Relaxed surfaces of Ti4O3N (Pm-3m)

Miller indices refer to the conventional cell with roughly a = 4.3 Å. A slab's termination, or an adsorbate's site, needn't be the most stable one. Unless it was free, the lattice is the bulk crystal's, which may come from another functional.

A (100) slab (2 N, 6 O and 8 Ti atoms), relaxed in RPBE with the first 8 atoms held:
16
Lattice="4.3058 0 0 0 4.3058 0 0 0 21.1587" pbc="T T F"
O 0 0 9.503
Ti 2.153 0 9.503
Ti 0 2.153 9.503
N 2.153 2.153 9.503
Ti 0 0 11.656
O 2.153 0 11.656
O 0 2.153 11.656
Ti 2.153 2.153 11.656
O 2.153 0 7.151
O 0 2.153 7.151
Ti 0 0 7.508
Ti 2.153 2.153 7.535
Ti 2.153 0 13.679
Ti 0 2.153 13.679
O 0 0 13.948
N 2.153 2.153 13.933

A (100) slab (2 N, 6 O and 8 Ti atoms), relaxed in RPBE with the first 8 atoms held:
16
Lattice="4.3058 0 0 0 4.3058 0 0 0 21.1587" pbc="T T F"
O 2.153 0 5.901
O 0 2.153 5.901
Ti 0 0 6.258
Ti 2.153 2.153 6.285
O 0 0 8.253
Ti 2.153 0 8.253
Ti 0 2.153 8.253
N 2.153 2.153 8.253
O 2.153 0 10.373
O 0 2.153 10.373
Ti 2.153 2.153 10.449
Ti 0 0 10.64
Ti 2.153 0 12.457
Ti 0 2.153 12.457
N 2.153 2.153 12.719
O 0 0 12.803

A (100) slab (2 N, 6 O and 8 Ti atoms), relaxed in RPBE with the first 8 atoms held:
16
Lattice="4.3058 0 0 0 4.3058 0 0 0 21.1587" pbc="T T F"
O 0 0 5.961
N 2.153 2.153 5.976
Ti 2.153 0 6.23
Ti 0 2.153 6.23
Ti 0 0 8.253
O 2.153 0 8.253
O 0 2.153 8.253
Ti 2.153 2.153 8.253
O 0 0 10.358
N 2.153 2.153 10.38
Ti 2.153 0 10.585
Ti 0 2.153 10.585
Ti 0 0 12.424
Ti 2.153 2.153 12.419
O 2.153 0 12.824
O 0 2.153 12.824

A (100) slab with H added as an adsorbate (1 H, 4 N, 12 O and 16 Ti atoms), relaxed in RPBE with the first 16 atoms held:
33
Lattice="4.3058 4.3058 0 -4.3058 4.3058 0 0 0 21.1587" pbc="T T F"
O 0 2.153 5.901
O -2.153 4.306 5.901
O 2.153 4.306 5.901
O 0 6.459 5.901
Ti 0 0 6.258
Ti -2.153 2.153 6.285
Ti 2.153 2.153 6.285
Ti 0 4.306 6.258
O 0 0 8.253
N -2.153 2.153 8.253
Ti 0 2.153 8.253
N 2.153 2.153 8.253
Ti -2.153 4.306 8.253
O 0 4.306 8.253
Ti 2.153 4.306 8.253
Ti 0 6.459 8.253
O 0 2.352 10.365
O -2.154 4.233 10.379
O 2.154 4.233 10.379
Ti -2.18 6.38 10.413
Ti 2.18 6.38 10.413
O 0 6.658 10.372
Ti 0 0.202 10.562
Ti 0 4.477 10.591
Ti 0 6.391 12.428
Ti -2.161 4.337 12.452
Ti 2.161 4.337 12.452
N -2.163 2.179 12.626
N 2.163 2.179 12.626
Ti 0 2.117 12.716
O 0 4.299 12.722
O 0 8.577 12.67
H 0 2.009 14.455

A (100) slab with H added as an adsorbate (1 H, 4 N, 12 O and 16 Ti atoms), relaxed in RPBE with the first 16 atoms held:
33
Lattice="4.3058 4.3058 0 -4.3058 4.3058 0 0 0 21.1587" pbc="T T F"
O 0 0 5.961
N -2.153 2.153 5.976
N 2.153 2.153 5.976
O 0 4.306 5.961
Ti 0 2.153 6.23
Ti -2.153 4.306 6.23
Ti 2.153 4.306 6.23
Ti 0 6.459 6.23
Ti 0 0 8.253
Ti -2.153 2.153 8.253
O 0 2.153 8.253
Ti 2.153 2.153 8.253
O -2.153 4.306 8.253
Ti 0 4.306 8.253
O 2.153 4.306 8.253
O 0 6.459 8.253
O -4.225 4.373 10.348
N 2.117 2.126 10.38
O 0.078 4.37 10.351
N 2.112 6.427 10.378
Ti -0.043 2.205 10.545
Ti -2.085 4.272 10.548
Ti 2.259 4.272 10.537
Ti -0.045 6.552 10.534
Ti -2.141 2.16 12.408
Ti 2.174 2.174 12.412
Ti -0.104 4.224 12.406
O 0.002 2.119 12.714
Ti 4.198 4.221 12.659
O -2.206 4.308 12.712
O 2.047 4.313 12.684
O 0.008 6.372 12.687
H 4.109 4.146 14.411

A (100) slab (4 N, 12 O and 16 Ti atoms), relaxed in RPBE with the first 16 atoms held:
32
Lattice="4.3058 4.3058 0 -4.3058 4.3058 0 0 0 21.1587" pbc="T T F"
O 0 0 5.961
N -2.153 2.153 5.976
N 2.153 2.153 5.976
O 0 4.306 5.961
Ti 0 2.153 6.23
Ti -2.153 4.306 6.23
Ti 2.153 4.306 6.23
Ti 0 6.459 6.23
Ti 0 0 8.253
Ti -2.153 2.153 8.253
O 0 2.153 8.253
Ti 2.153 2.153 8.253
O -2.153 4.306 8.253
Ti 0 4.306 8.253
O 2.153 4.306 8.253
O 0 6.459 8.253
O 0.077 0.085 10.353
O 0.077 4.391 10.353
N -2.185 6.425 10.376
N 2.12 6.425 10.376
Ti -0.035 2.244 10.543
Ti -2.069 4.269 10.545
Ti 2.236 4.269 10.547
Ti -0.035 6.55 10.543
Ti 2.133 2.136 12.394
Ti -0.099 4.206 12.403
Ti 4.206 4.206 12.403
Ti 2.133 6.441 12.394
O -0.023 2.089 12.768
O -2.217 4.285 12.77
O 2.089 4.285 12.772
O -0.023 6.395 12.769

A (100) slab with CO added as an adsorbate (1 C, 4 N, 13 O and 16 Ti atoms), relaxed in RPBE with the first 16 atoms held:
34
Lattice="4.3058 4.3058 0 -4.3058 4.3058 0 0 0 21.1587" pbc="T T F"
O 0 0 5.961
N -2.153 2.153 5.976
N 2.153 2.153 5.976
O 0 4.306 5.961
Ti 0 2.153 6.23
Ti -2.153 4.306 6.23
Ti 2.153 4.306 6.23
Ti 0 6.459 6.23
Ti 0 0 8.253
Ti -2.153 2.153 8.253
O 0 2.153 8.253
Ti 2.153 2.153 8.253
O -2.153 4.306 8.253
Ti 0 4.306 8.253
O 2.153 4.306 8.253
O 0 6.459 8.253
O -0.094 4.213 10.336
N -2.118 2.186 10.375
O 4.227 4.229 10.379
N -2.126 6.484 10.39
Ti 0.034 2.053 10.54
Ti -2.255 4.34 10.54
Ti 2.061 4.345 10.532
Ti 0.042 6.367 10.531
Ti 2.127 2.127 12.415
Ti 0.134 4.437 12.382
Ti 2.145 6.449 12.391
O -0.031 2.321 12.627
O -1.981 4.276 12.624
Ti -4.147 4.462 12.649
O 2.218 4.306 12.686
O 0 6.52 12.685
C -3.872 4.722 14.694
O -3.694 4.889 15.838

A (100) slab with CO added as an adsorbate (1 C, 4 N, 13 O and 16 Ti atoms), relaxed in RPBE with the first 16 atoms held:
34
Lattice="4.3058 4.3058 0 -4.3058 4.3058 0 0 0 21.1587" pbc="T T F"
O 0 0 5.961
N -2.153 2.153 5.976
N 2.153 2.153 5.976
O 0 4.306 5.961
Ti 0 2.153 6.23
Ti -2.153 4.306 6.23
Ti 2.153 4.306 6.23
Ti 0 6.459 6.23
Ti 0 0 8.253
Ti -2.153 2.153 8.253
O 0 2.153 8.253
Ti 2.153 2.153 8.253
O -2.153 4.306 8.253
Ti 0 4.306 8.253
O 2.153 4.306 8.253
O 0 6.459 8.253
O -0.079 4.23 10.34
N -2.124 2.182 10.365
O 4.232 4.233 10.382
N -2.12 6.49 10.419
Ti 0.043 2.058 10.502
Ti -2.25 4.349 10.518
Ti 2.074 4.334 10.552
Ti 0.029 6.378 10.559
Ti 0.16 4.463 12.391
Ti 2.131 6.429 12.377
O -0.076 2.351 12.55
Ti -2.232 6.363 12.523
O -1.939 4.217 12.565
O 2.251 4.315 12.681
Ti -4.112 4.49 12.652
O 0.014 6.55 12.696
C -3.342 5.268 14.369
O 1.687 1.702 14.982

A (100) slab with CO added as an adsorbate (1 C, 4 N, 13 O and 16 Ti atoms), relaxed in RPBE with the first 16 atoms held:
34
Lattice="4.3058 4.3058 0 -4.3058 4.3058 0 0 0 21.1587" pbc="T T F"
O 0 2.153 5.901
O -2.153 4.306 5.901
O 2.153 4.306 5.901
O 0 6.459 5.901
Ti 0 0 6.258
Ti -2.153 2.153 6.285
Ti 2.153 2.153 6.285
Ti 0 4.306 6.258
O 0 0 8.253
N -2.153 2.153 8.253
Ti 0 2.153 8.253
N 2.153 2.153 8.253
Ti -2.153 4.306 8.253
O 0 4.306 8.253
Ti 2.153 4.306 8.253
Ti 0 6.459 8.253
O 0.043 2.332 10.371
O -2.309 4.266 10.359
O 2.016 4.263 10.382
Ti -2.092 6.407 10.42
Ti 2.218 6.385 10.423
O 0.041 6.637 10.378
Ti -0.161 0.18 10.562
Ti -0.147 4.478 10.558
Ti 0.001 2.091 12.426
Ti -2.086 4.306 12.411
Ti 0.002 6.397 12.429
N -2.16 2.191 12.62
O -4.233 4.284 12.627
Ti 2.196 4.315 12.64
N -2.159 6.434 12.63
O -0.002 4.287 12.675
C 2.305 4.346 14.741
O 2.359 4.361 15.902

A (100) slab (4 N, 12 O and 16 Ti atoms), relaxed in RPBE with the first 16 atoms held:
32
Lattice="4.3058 4.3058 0 -4.3058 4.3058 0 0 0 21.1587" pbc="T T F"
O 0 2.153 5.901
O -2.153 4.306 5.901
O 2.153 4.306 5.901
O 0 6.459 5.901
Ti 0 0 6.258
Ti -2.153 2.153 6.285
Ti 2.153 2.153 6.285
Ti 0 4.306 6.258
O 0 0 8.253
N -2.153 2.153 8.253
Ti 0 2.153 8.253
N 2.153 2.153 8.253
Ti -2.153 4.306 8.253
O 0 4.306 8.253
Ti 2.153 4.306 8.253
Ti 0 6.459 8.253
Ti -2.088 2.09 10.426
O 0.048 2.313 10.372
O -2.316 4.26 10.375
O 1.99 4.26 10.373
Ti -2.088 6.396 10.425
O 0.048 6.617 10.372
Ti -0.162 4.463 10.574
Ti 4.145 4.464 10.573
Ti 0 2.086 12.429
Ti -2.091 4.303 12.432
Ti 2.213 4.305 12.431
Ti -0.001 6.392 12.429
O 0.019 4.283 12.725
N -2.154 6.456 12.686
N 2.153 6.457 12.688
O 0.016 8.589 12.725

A (100) slab (2 N, 6 O and 8 Ti atoms), relaxed in r2SCAN with the first 8 atoms held:
16
Lattice="4.2623 0 0 0 4.2623 0 0 0 21.0934" pbc="T T F"
O 0 0 9.481
Ti 2.131 0 9.481
Ti 0 2.131 9.481
N 2.131 2.131 9.481
Ti 0 0 11.612
O 2.131 0 11.612
O 0 2.131 11.612
Ti 2.131 2.131 11.612
O 2.131 0 7.19
O 0 2.131 7.19
Ti 0 0 7.496
Ti 2.131 2.131 7.531
Ti 2.131 0 13.615
Ti 0 2.131 13.615
O 0 0 13.843
N 2.131 2.131 13.855

A (100) slab (2 N, 6 O and 8 Ti atoms, net moment 0.1 μB), relaxed in r2SCAN with the first 8 atoms held:
16
Lattice="4.2623 0 0 0 4.2623 0 0 0 21.0934" pbc="T T F"
O 2.131 0 5.941
O 0 2.131 5.941
Ti 0 0 6.246
Ti 2.131 2.131 6.281
O 0 0 8.231
Ti 2.131 0 8.231
Ti 0 2.131 8.231
N 2.131 2.131 8.231
O 2.131 0 10.317
O 0 2.131 10.317
Ti 2.131 2.131 10.391
Ti 0 0 10.57
Ti 2.131 0 12.374
Ti 0 2.131 12.374
N 2.131 2.131 12.63
O 0 0 12.7

A (100) slab (2 N, 6 O and 8 Ti atoms), relaxed in r2SCAN with the first 8 atoms held:
16
Lattice="4.2623 0 0 0 4.2623 0 0 0 21.0934" pbc="T T F"
O 0 0 6
N 2.131 2.131 5.989
Ti 2.131 0 6.228
Ti 0 2.131 6.228
Ti 0 0 8.231
O 2.131 0 8.231
O 0 2.131 8.231
Ti 2.131 2.131 8.231
O 0 0 10.3
N 2.131 2.131 10.323
Ti 2.131 0 10.523
Ti 0 2.131 10.523
Ti 0 0 12.344
Ti 2.131 2.131 12.344
O 2.131 0 12.727
O 0 2.131 12.727

A (100) slab with H added as an adsorbate (1 H, 4 N, 12 O and 16 Ti atoms, net moment 0.1 μB), relaxed in r2SCAN with the first 16 atoms held:
33
Lattice="4.2623 4.2623 0 -4.2623 4.2623 0 0 0 21.0934" pbc="T T F"
O 0 0 6
N -2.131 2.131 5.989
N 2.131 2.131 5.989
O 0 4.262 6
Ti 0 2.131 6.228
Ti -2.131 4.262 6.228
Ti 2.131 4.262 6.228
Ti 0 6.393 6.228
Ti 0 0 8.231
Ti -2.131 2.131 8.231
O 0 2.131 8.231
Ti 2.131 2.131 8.231
O -2.131 4.262 8.231
Ti 0 4.262 8.231
O 2.131 4.262 8.231
O 0 6.393 8.231
N -2.072 2.134 10.325
O -0.123 4.262 10.294
O 4.145 4.262 10.315
N -2.072 6.391 10.325
Ti 0.064 2.125 10.461
Ti -2.267 4.262 10.48
Ti 2.016 4.262 10.482
Ti 0.064 6.4 10.461
Ti 2.098 2.106 12.333
Ti 0.16 4.262 12.331
Ti 2.098 6.418 12.333
O -0.024 2.149 12.588
Ti -4.101 4.262 12.561
O -1.97 4.262 12.572
O 2.239 4.262 12.587
O -0.024 6.375 12.588
H -3.981 4.262 14.309

A (100) slab with H added as an adsorbate (1 H, 4 N, 12 O and 16 Ti atoms, net moment 0.3 μB), relaxed in r2SCAN with the first 16 atoms held:
33
Lattice="4.2623 4.2623 0 -4.2623 4.2623 0 0 0 21.0934" pbc="T T F"
O 0 2.131 5.941
O -2.131 4.262 5.941
O 2.131 4.262 5.941
O 0 6.393 5.941
Ti 0 0 6.246
Ti 0 4.262 6.246
Ti -2.131 2.131 6.281
Ti 2.131 2.131 6.281
O 0 0 8.231
N -2.131 2.131 8.231
Ti 0 2.131 8.231
N 2.131 2.131 8.231
Ti -2.131 4.262 8.231
O 0 4.262 8.231
Ti 2.131 4.262 8.231
Ti 0 6.393 8.231
O 0 2.131 10.337
O -2.131 4.262 10.328
O 2.131 4.262 10.328
O 0 6.393 10.309
Ti -2.12 2.131 10.371
Ti 2.12 2.131 10.371
Ti 0 0.006 10.539
Ti 0 4.256 10.539
Ti -2.131 4.262 12.391
Ti 2.131 4.262 12.391
Ti 0 6.393 12.367
N -2.129 2.131 12.552
N 2.129 2.131 12.552
O 0 4.27 12.641
O 0 8.516 12.641
Ti 0 2.131 12.658
H 0 2.131 14.382

A (100) slab with H added as an adsorbate (1 H, 4 N, 12 O and 16 Ti atoms, net moment 0.1 μB), relaxed in r2SCAN with the first 16 atoms held:
33
Lattice="4.2623 4.2623 0 -4.2623 4.2623 0 0 0 21.0934" pbc="T T F"
O 0 0 6
N -2.131 2.131 5.989
N 2.131 2.131 5.989
O 0 4.262 6
Ti 0 2.131 6.228
Ti -2.131 4.262 6.228
Ti 2.131 4.262 6.228
Ti 0 6.393 6.228
Ti 0 0 8.231
Ti -2.131 2.131 8.231
O 0 2.131 8.231
Ti 2.131 2.131 8.231
O -2.131 4.262 8.231
Ti 0 4.262 8.231
O 2.131 4.262 8.231
O 0 6.393 8.231
N -2.178 2.179 10.327
N 2.082 2.181 10.325
O 0.09 4.171 10.295
O 0.091 8.432 10.312
Ti -0.059 2.016 10.449
Ti 2.244 4.322 10.447
Ti -2.047 4.316 10.467
Ti -0.053 6.308 10.466
Ti -2.1 2.099 12.334
Ti -0.133 4.394 12.33
Ti -2.117 6.377 12.322
O 0.014 2.256 12.544
O 2.007 4.248 12.542
Ti -0.134 0.136 12.554
O -2.22 4.256 12.586
O 0.005 6.482 12.584
H -0.257 0.256 14.301

A (100) slab (4 N, 12 O and 16 Ti atoms, net moment 0.5 μB), relaxed in r2SCAN with the first 16 atoms held:
32
Lattice="4.2623 4.2623 0 -4.2623 4.2623 0 0 0 21.0934" pbc="T T F"
O 0 2.131 5.941
O -2.131 4.262 5.941
O 2.131 4.262 5.941
O 0 6.393 5.941
Ti 0 0 6.246
Ti 0 4.262 6.246
Ti -2.131 2.131 6.281
Ti 2.131 2.131 6.281
O 0 0 8.231
N -2.131 2.131 8.231
Ti 0 2.131 8.231
N 2.131 2.131 8.231
Ti -2.131 4.262 8.231
O 0 4.262 8.231
Ti 2.131 4.262 8.231
Ti 0 6.393 8.231
O 0 2.131 10.319
O -2.131 4.262 10.319
O 2.131 4.262 10.319
O 0 6.393 10.319
Ti -2.131 2.131 10.396
Ti 2.131 2.131 10.396
Ti 0 0 10.558
Ti 0 4.262 10.558
Ti 0 2.131 12.375
Ti -2.131 4.262 12.374
Ti 2.131 4.262 12.374
Ti 0 6.393 12.374
N -2.131 2.131 12.631
N 2.131 2.131 12.631
O 0 0 12.684
O 0 4.262 12.684

A (100) slab with CO added as an adsorbate (1 C, 4 N, 13 O and 16 Ti atoms, net moment 0.4 μB), relaxed in r2SCAN with the first 16 atoms held:
34
Lattice="4.2623 4.2623 0 -4.2623 4.2623 0 0 0 21.0934" pbc="T T F"
O 0 0 6
N -2.131 2.131 5.989
N 2.131 2.131 5.989
O 0 4.262 6
Ti 0 2.131 6.228
Ti -2.131 4.262 6.228
Ti 2.131 4.262 6.228
Ti 0 6.393 6.228
Ti 0 0 8.231
Ti -2.131 2.131 8.231
O 0 2.131 8.231
Ti 2.131 2.131 8.231
O -2.131 4.262 8.231
Ti 0 4.262 8.231
O 2.131 4.262 8.231
O 0 6.393 8.231
O 0.09 4.355 10.294
N -2.173 6.349 10.341
N 2.106 6.366 10.309
O 0.086 0.087 10.374
Ti 2.235 4.193 10.429
Ti -0.069 6.498 10.427
Ti -0.011 2.225 10.497
Ti -2.04 4.246 10.495
Ti -2.082 2.181 12.286
Ti -0.145 4.113 12.328
O 1.964 4.39 12.448
O 0.127 6.225 12.445
Ti 2.185 2.185 12.489
Ti 4.054 4.054 12.541
O -0.012 2.011 12.599
O -2.247 4.251 12.597
C -1.287 7.236 14.215
O -0.499 8.021 14.679

A (100) slab with CO added as an adsorbate (1 C, 4 N, 13 O and 16 Ti atoms, net moment 1.4 μB), relaxed in r2SCAN with the first 16 atoms held:
34
Lattice="4.2623 4.2623 0 -4.2623 4.2623 0 0 0 21.0934" pbc="T T F"
O 0 0 6
N -2.131 2.131 5.989
N 2.131 2.131 5.989
O 0 4.262 6
Ti 0 2.131 6.228
Ti -2.131 4.262 6.228
Ti 2.131 4.262 6.228
Ti 0 6.393 6.228
Ti 0 0 8.231
Ti -2.131 2.131 8.231
O 0 2.131 8.231
Ti 2.131 2.131 8.231
O -2.131 4.262 8.231
Ti 0 4.262 8.231
O 2.131 4.262 8.231
O 0 6.393 8.231
N -2.098 2.165 10.333
N 2.177 2.177 10.31
O -0.107 4.155 10.27
Ti 0.067 2.028 10.418
O 4.183 4.183 10.421
Ti -2.234 4.329 10.418
Ti 2.024 4.288 10.467
Ti 0.025 6.286 10.465
Ti 2.1 2.101 12.318
Ti 0.116 4.377 12.307
Ti 2.091 6.355 12.32
O -0.035 2.238 12.497
O -2.025 4.228 12.497
O 2.189 4.243 12.587
O -0.019 6.451 12.585
Ti 0.093 0.094 12.758
C 0.249 0.257 14.771
O 0.345 0.363 15.921

A (100) slab with CO added as an adsorbate (1 C, 4 N, 13 O and 16 Ti atoms, net moment 1.6 μB), relaxed in r2SCAN with the first 16 atoms held:
34
Lattice="4.2623 4.2623 0 -4.2623 4.2623 0 0 0 21.0934" pbc="T T F"
O 0 2.131 5.941
O -2.131 4.262 5.941
O 2.131 4.262 5.941
O 0 6.393 5.941
Ti 0 0 6.246
Ti 0 4.262 6.246
Ti -2.131 2.131 6.281
Ti 2.131 2.131 6.281
O 0 0 8.231
N -2.131 2.131 8.231
Ti 0 2.131 8.231
N 2.131 2.131 8.231
Ti -2.131 4.262 8.231
O 0 4.262 8.231
Ti 2.131 4.262 8.231
Ti 0 6.393 8.231
O -0.069 1.912 10.301
Ti 2.036 2.213 10.339
O -1.985 4.308 10.306
O -0.042 6.206 10.325
Ti 2.069 6.45 10.328
Ti 0.13 4.041 10.424
O 2.224 4.308 10.393
Ti 0.142 8.346 10.516
Ti 0.007 2.22 12.329
Ti -2.24 4.278 12.332
Ti -0.003 6.5 12.345
O -0.034 4.307 12.441
N -2.134 2.191 12.52
N -2.132 6.385 12.496
O -0.03 0.053 12.606
Ti 2.107 4.299 12.764
C 1.949 4.275 14.792
O 1.851 4.26 15.943

A (100) slab with C added as an adsorbate (1 C, 4 N, 12 O and 16 Ti atoms, net moment 0.1 μB), relaxed in r2SCAN with the first 16 atoms held:
33
Lattice="4.2623 4.2623 0 -4.2623 4.2623 0 0 0 21.0934" pbc="T T F"
O 0 2.131 5.941
O -2.131 4.262 5.941
O 2.131 4.262 5.941
O 0 6.393 5.941
Ti 0 0 6.246
Ti 0 4.262 6.246
Ti -2.131 2.131 6.281
Ti 2.131 2.131 6.281
O 0 0 8.231
N -2.131 2.131 8.231
Ti 0 2.131 8.231
N 2.131 2.131 8.231
Ti -2.131 4.262 8.231
O 0 4.262 8.231
Ti 2.131 4.262 8.231
Ti 0 6.393 8.231
Ti 2.053 2.21 10.25
Ti -2.206 2.206 10.332
O -1.974 4.307 10.348
O -0.045 6.237 10.348
O -0.047 1.989 10.37
O 2.273 4.309 10.37
Ti -4.094 4.094 10.47
Ti 0.138 4.125 10.557
N -2.088 6.35 12.183
Ti -2.168 4.202 12.449
Ti 0.061 6.431 12.449
O -0.017 0.017 12.529
Ti 0.007 2.208 12.482
Ti 2.054 4.255 12.482
N -2.111 2.111 12.601
O -0.058 4.321 12.653
C 2.019 2.243 13.522

A (100) slab with C added as an adsorbate (1 C, 4 N, 12 O and 16 Ti atoms, net moment 0.2 μB), relaxed in r2SCAN with the first 16 atoms held:
33
Lattice="4.2623 4.2623 0 -4.2623 4.2623 0 0 0 21.0934" pbc="T T F"
O 0 0 6
N -2.131 2.131 5.989
N 2.131 2.131 5.989
O 0 4.262 6
Ti 0 2.131 6.228
Ti -2.131 4.262 6.228
Ti 2.131 4.262 6.228
Ti 0 6.393 6.228
Ti 0 0 8.231
Ti -2.131 2.131 8.231
O 0 2.131 8.231
Ti 2.131 2.131 8.231
O -2.131 4.262 8.231
Ti 0 4.262 8.231
O 2.131 4.262 8.231
O 0 6.393 8.231
Ti 0.07 2.038 10.32
N -2.117 2.145 10.305
O -0.063 4.199 10.295
Ti -2.224 4.332 10.32
N 2.161 2.161 10.448
O 4.219 4.219 10.404
Ti 2.082 4.261 10.537
Ti -0.002 6.344 10.537
O -0.081 2.201 12.295
O -2.061 4.181 12.295
Ti 2.07 6.333 12.295
Ti 0.135 4.397 12.373
O 2.284 4.339 12.712
O 0.077 6.546 12.712
Ti 2.217 2.217 12.768
Ti 0.371 0.371 13.174
C 1.391 1.391 14.287

A (100) slab (4 N, 12 O and 16 Ti atoms), relaxed in r2SCAN with the first 16 atoms held:
32
Lattice="4.2623 4.2623 0 -4.2623 4.2623 0 0 0 21.0934" pbc="T T F"
O 0 0 6
N -2.131 2.131 5.989
N 2.131 2.131 5.989
O 0 4.262 6
Ti 0 2.131 6.228
Ti -2.131 4.262 6.228
Ti 2.131 4.262 6.228
Ti 0 6.393 6.228
Ti 0 0 8.231
Ti -2.131 2.131 8.231
O 0 2.131 8.231
Ti 2.131 2.131 8.231
O -2.131 4.262 8.231
Ti 0 4.262 8.231
O 2.131 4.262 8.231
O 0 6.393 8.231
N -2.084 2.178 10.32
N 2.177 2.177 10.319
O -0.093 4.169 10.304
O 4.168 4.168 10.303
Ti 0.051 2.03 10.475
Ti -2.232 4.314 10.475
Ti 2.031 4.313 10.477
Ti 0.051 6.293 10.477
Ti 0.146 0.146 12.328
Ti -2.109 2.154 12.313
Ti 2.154 2.154 12.313
Ti 0.148 4.41 12.329
O 0.027 2.241 12.648
O -2.021 4.289 12.648
O 2.243 4.29 12.649
O 0.027 6.506 12.649

A (100) slab (4 N, 12 O and 16 Ti atoms), relaxed in RPBE with the first 16 atoms held:
32
Lattice="4.3058 4.3058 0 -4.3058 4.3058 0 0 0 21.1587" pbc="T T F"
O 0 0 5.961
N -2.153 2.153 5.976
N 2.153 2.153 5.976
O 0 4.306 5.961
Ti 0 2.153 6.23
Ti -2.153 4.306 6.23
Ti 2.153 4.306 6.23
Ti 0 6.459 6.23
Ti 0 0 8.253
Ti -2.153 2.153 8.253
O 0 2.153 8.253
Ti 2.153 2.153 8.253
O -2.153 4.306 8.253
Ti 0 4.306 8.253
O 2.153 4.306 8.253
O 0 6.459 8.253
O -4.286 4.294 10.298
O -0.002 4.353 10.321
N -2.147 6.45 10.386
Ti 0.028 2.048 10.465
N -2.136 2.191 10.474
Ti 2.087 4.334 10.475
Ti -0.03 6.543 10.749
Ti -2.043 4.324 10.919
Ti 1.807 2.528 12.394
O 0.011 1.589 12.633
O 1.794 4.41 12.607
Ti 2.303 6.304 12.55
O -1.343 3.837 12.931
Ti -3.322 4.28 13.26
Ti -0.351 5.509 13.257
O 0.942 6.743 14.024

A (100) slab with F added as an adsorbate (1 F, 4 N, 12 O and 16 Ti atoms, net moment 0.1 μB), relaxed in r2SCAN with the first 16 atoms held:
33
Lattice="4.2623 4.2623 0 -4.2623 4.2623 0 0 0 21.0934" pbc="T T F"
O 0 2.131 5.941
O -2.131 4.262 5.941
O 2.131 4.262 5.941
O 0 6.393 5.941
Ti 0 0 6.246
Ti 0 4.262 6.246
Ti -2.131 2.131 6.281
Ti 2.131 2.131 6.281
O 0 0 8.231
N -2.131 2.131 8.231
Ti 0 2.131 8.231
N 2.131 2.131 8.231
Ti -2.131 4.262 8.231
O 0 4.262 8.231
Ti 2.131 4.262 8.231
Ti 0 6.393 8.231
O 0 2.131 10.321
O 2.131 4.262 10.291
O 0 6.393 10.321
Ti 2.131 2.135 10.36
O -2.131 4.262 10.414
Ti 2.131 6.39 10.36
Ti 0.01 4.262 10.516
Ti 4.252 4.262 10.516
Ti 0 2.131 12.377
Ti 2.131 4.262 12.355
Ti 0 6.393 12.377
N -2.131 2.136 12.516
N -2.131 6.389 12.516
O 0.006 4.262 12.619
O 4.257 4.262 12.619
Ti -2.131 4.262 12.741
F -2.131 4.262 14.543

A (100) slab with F added as an adsorbate (1 F, 4 N, 12 O and 16 Ti atoms, net moment 0.3 μB), relaxed in r2SCAN with the first 16 atoms held:
33
Lattice="4.2623 4.2623 0 -4.2623 4.2623 0 0 0 21.0934" pbc="T T F"
O 0 0 6
N -2.131 2.131 5.989
N 2.131 2.131 5.989
O 0 4.262 6
Ti 0 2.131 6.228
Ti -2.131 4.262 6.228
Ti 2.131 4.262 6.228
Ti 0 6.393 6.228
Ti 0 0 8.231
Ti -2.131 2.131 8.231
O 0 2.131 8.231
Ti 2.131 2.131 8.231
O -2.131 4.262 8.231
Ti 0 4.262 8.231
O 2.131 4.262 8.231
O 0 6.393 8.231
N -2.175 2.187 10.309
N 2.094 2.183 10.321
O 0.085 4.15 10.281
Ti 2.213 4.336 10.412
Ti -0.038 6.28 10.438
O 0.066 8.425 10.379
Ti -0.056 2.024 10.461
Ti -2.047 4.31 10.47
Ti -2.074 2.086 12.309
Ti -0.12 4.376 12.316
Ti -2.135 6.343 12.312
O 2.045 4.24 12.515
O 0.004 6.454 12.54
Ti -0.066 0.122 12.585
O 0.019 2.265 12.585
O -2.185 4.224 12.601
F 4.13 4.383 14.416

A (100) slab with Cl added as an adsorbate (1 Cl, 4 N, 12 O and 16 Ti atoms, net moment 0.1 μB), relaxed in r2SCAN with the first 16 atoms held:
33
Lattice="4.2623 4.2623 0 -4.2623 4.2623 0 0 0 21.0934" pbc="T T F"
O 0 0 6
N -2.131 2.131 5.989
N 2.131 2.131 5.989
O 0 4.262 6
Ti 0 2.131 6.228
Ti -2.131 4.262 6.228
Ti 2.131 4.262 6.228
Ti 0 6.393 6.228
Ti 0 0 8.231
Ti -2.131 2.131 8.231
O 0 2.131 8.231
Ti 2.131 2.131 8.231
O -2.131 4.262 8.231
Ti 0 4.262 8.231
O 2.131 4.262 8.231
O 0 6.393 8.231
O 0.114 0.114 10.346
O 0.082 4.344 10.306
N 2.107 6.369 10.309
N 2.086 2.086 10.36
Ti 2.266 4.195 10.395
Ti -0.068 6.528 10.395
Ti -0.017 2.207 10.526
Ti -2.056 4.246 10.526
Ti -2.091 2.171 12.303
Ti -0.145 4.117 12.36
O 1.976 4.324 12.407
O 0.062 6.238 12.407
Ti 2.169 2.169 12.459
Ti 4.068 4.068 12.528
O -0.009 2.02 12.65
O -2.243 4.253 12.65
Cl 3.099 3.099 14.699

A (100) slab with Cl added as an adsorbate (1 Cl, 4 N, 12 O and 16 Ti atoms, net moment 0.2 μB), relaxed in r2SCAN with the first 16 atoms held:
33
Lattice="4.2623 4.2623 0 -4.2623 4.2623 0 0 0 21.0934" pbc="T T F"
O 0 0 6
N -2.131 2.131 5.989
N 2.131 2.131 5.989
O 0 4.262 6
Ti 0 2.131 6.228
Ti -2.131 4.262 6.228
Ti 2.131 4.262 6.228
Ti 0 6.393 6.228
Ti 0 0 8.231
Ti -2.131 2.131 8.231
O 0 2.131 8.231
Ti 2.131 2.131 8.231
O -2.131 4.262 8.231
Ti 0 4.262 8.231
O 2.131 4.262 8.231
O 0 6.393 8.231
N -2.09 2.182 10.324
N 2.173 2.186 10.321
O -0.093 4.155 10.292
Ti 0.054 2.016 10.449
Ti -2.233 4.331 10.436
O -0.085 8.424 10.351
Ti 2.036 4.315 10.46
Ti 0.043 6.287 10.453
Ti 2.082 2.095 12.33
Ti 0.125 4.401 12.329
Ti 2.112 6.377 12.326
Ti 0.11 0.139 12.547
O -0.019 2.276 12.528
O -2.009 4.249 12.52
O -0.015 6.477 12.55
O 2.202 4.247 12.56
Cl 0.194 0.24 14.873
